Relaxed surfaces of MoN (P63/mmc)

Miller indices refer to the conventional cell with roughly a = 2.8 Å, c = 11.4 Å. A slab's termination, or an adsorbate's site, needn't be the most stable one. Unless it was free, the lattice is the bulk crystal's, which may come from another functional.

A (10-10) slab (16 Mo and 16 N atoms), relaxed in r2SCAN:
32
Lattice="2.8461 0 0 0 11.3918 0 0 0 23.6175" pbc="T T F"
N 0 7.17 7.423
N 0 9.918 7.423
Mo 1.423 8.544 8.079
Mo 1.423 2.848 8.225
Mo 1.423 5.791 8.241
Mo 1.423 11.296 8.241
N 0 1.406 8.761
N 0 4.289 8.761
N 1.423 7.212 9.784
N 1.423 9.875 9.784
Mo 0 0.007 10.484
Mo 0 2.848 10.52
Mo 0 5.689 10.484
Mo 0 8.544 10.617
N 1.423 1.439 11.366
N 1.423 4.257 11.366
N 0 7.135 12.251
N 0 9.953 12.251
Mo 1.423 2.848 13.001
Mo 1.423 5.703 13.133
Mo 1.423 8.544 13.098
Mo 1.423 11.384 13.133
N 0 1.517 13.833
N 0 4.179 13.833
N 1.423 7.102 14.856
N 1.423 9.985 14.856
Mo 0 0.095 15.376
Mo 0 5.601 15.376
Mo 0 8.544 15.393
Mo 0 2.848 15.538
N 1.423 1.474 16.194
N 1.423 4.222 16.194

A (10-10) slab with F added as an adsorbate (1 F, 48 Mo and 48 N atoms), relaxed in r2SCAN with the first 48 atoms held:
97
Lattice="8.5382 0 0 0 11.3918 0 0 0 23.6175" pbc="T T F"
N 0 7.17 6.173
N 2.846 7.17 6.173
N 5.692 7.17 6.173
N 0 9.918 6.173
N 2.846 9.918 6.173
N 5.692 9.918 6.173
Mo 1.423 8.544 6.829
Mo 4.269 8.544 6.829
Mo 7.115 8.544 6.829
Mo 1.423 2.848 6.975
Mo 4.269 2.848 6.975
Mo 7.115 2.848 6.975
Mo 1.423 5.791 6.991
Mo 4.269 5.791 6.991
Mo 7.115 5.791 6.991
Mo 1.423 11.296 6.991
Mo 4.269 11.296 6.991
Mo 7.115 11.296 6.991
N 0 1.406 7.511
N 2.846 1.406 7.511
N 5.692 1.406 7.511
N 0 4.289 7.511
N 2.846 4.289 7.511
N 5.692 4.289 7.511
N 1.423 7.212 8.534
N 4.269 7.212 8.534
N 7.115 7.212 8.534
N 1.423 9.875 8.534
N 4.269 9.875 8.534
N 7.115 9.875 8.534
Mo 0 0.007 9.234
Mo 2.846 0.007 9.234
Mo 5.692 0.007 9.234
Mo 0 5.689 9.234
Mo 2.846 5.689 9.234
Mo 5.692 5.689 9.234
Mo 0 2.848 9.27
Mo 2.846 2.848 9.27
Mo 5.692 2.848 9.27
Mo 0 8.544 9.367
Mo 2.846 8.544 9.367
Mo 5.692 8.544 9.367
N 1.423 1.439 10.116
N 4.269 1.439 10.116
N 7.115 1.439 10.116
N 1.423 4.257 10.116
N 4.269 4.257 10.116
N 7.115 4.257 10.116
N 0 7.144 10.994
N 2.849 7.139 11.002
N 5.69 7.139 11.002
N 0 9.934 11
N 2.853 9.953 11.001
N 5.686 9.953 11.002
Mo 1.422 2.843 11.753
Mo 4.269 2.843 11.759
Mo 7.116 2.843 11.753
Mo 1.426 8.539 11.848
Mo 4.27 8.542 11.848
Mo 7.112 8.539 11.849
Mo 1.413 5.697 11.872
Mo 4.27 5.701 11.88
Mo 7.126 5.697 11.873
Mo 1.409 11.38 11.881
Mo 4.27 11.378 11.881
Mo 7.129 11.381 11.882
N 0 1.521 12.59
N 2.838 1.504 12.582
N 5.7 1.504 12.582
N 0 4.172 12.582
N 2.845 4.183 12.58
N 5.694 4.183 12.579
N 1.442 9.951 13.527
N 7.097 9.951 13.528
N 1.406 7.15 13.557
N 4.27 7.083 13.626
N 7.133 7.149 13.559
N 4.27 10.002 13.618
Mo 0.001 0.097 14.145
Mo 2.823 0.108 14.137
Mo 5.716 0.109 14.137
Mo 0.002 5.627 14.134
Mo 2.818 5.605 14.129
Mo 5.72 5.605 14.129
Mo 2.866 8.543 14.148
Mo 5.673 8.543 14.149
Mo 0.001 8.546 14.214
Mo 0.001 2.855 14.289
Mo 2.848 2.857 14.282
Mo 5.691 2.857 14.282
N 1.429 1.477 14.949
N 4.27 1.464 14.926
N 7.111 1.477 14.948
N 1.424 4.229 14.941
N 4.269 4.239 14.93
N 7.116 4.228 14.939
F 0.002 10.042 15.717
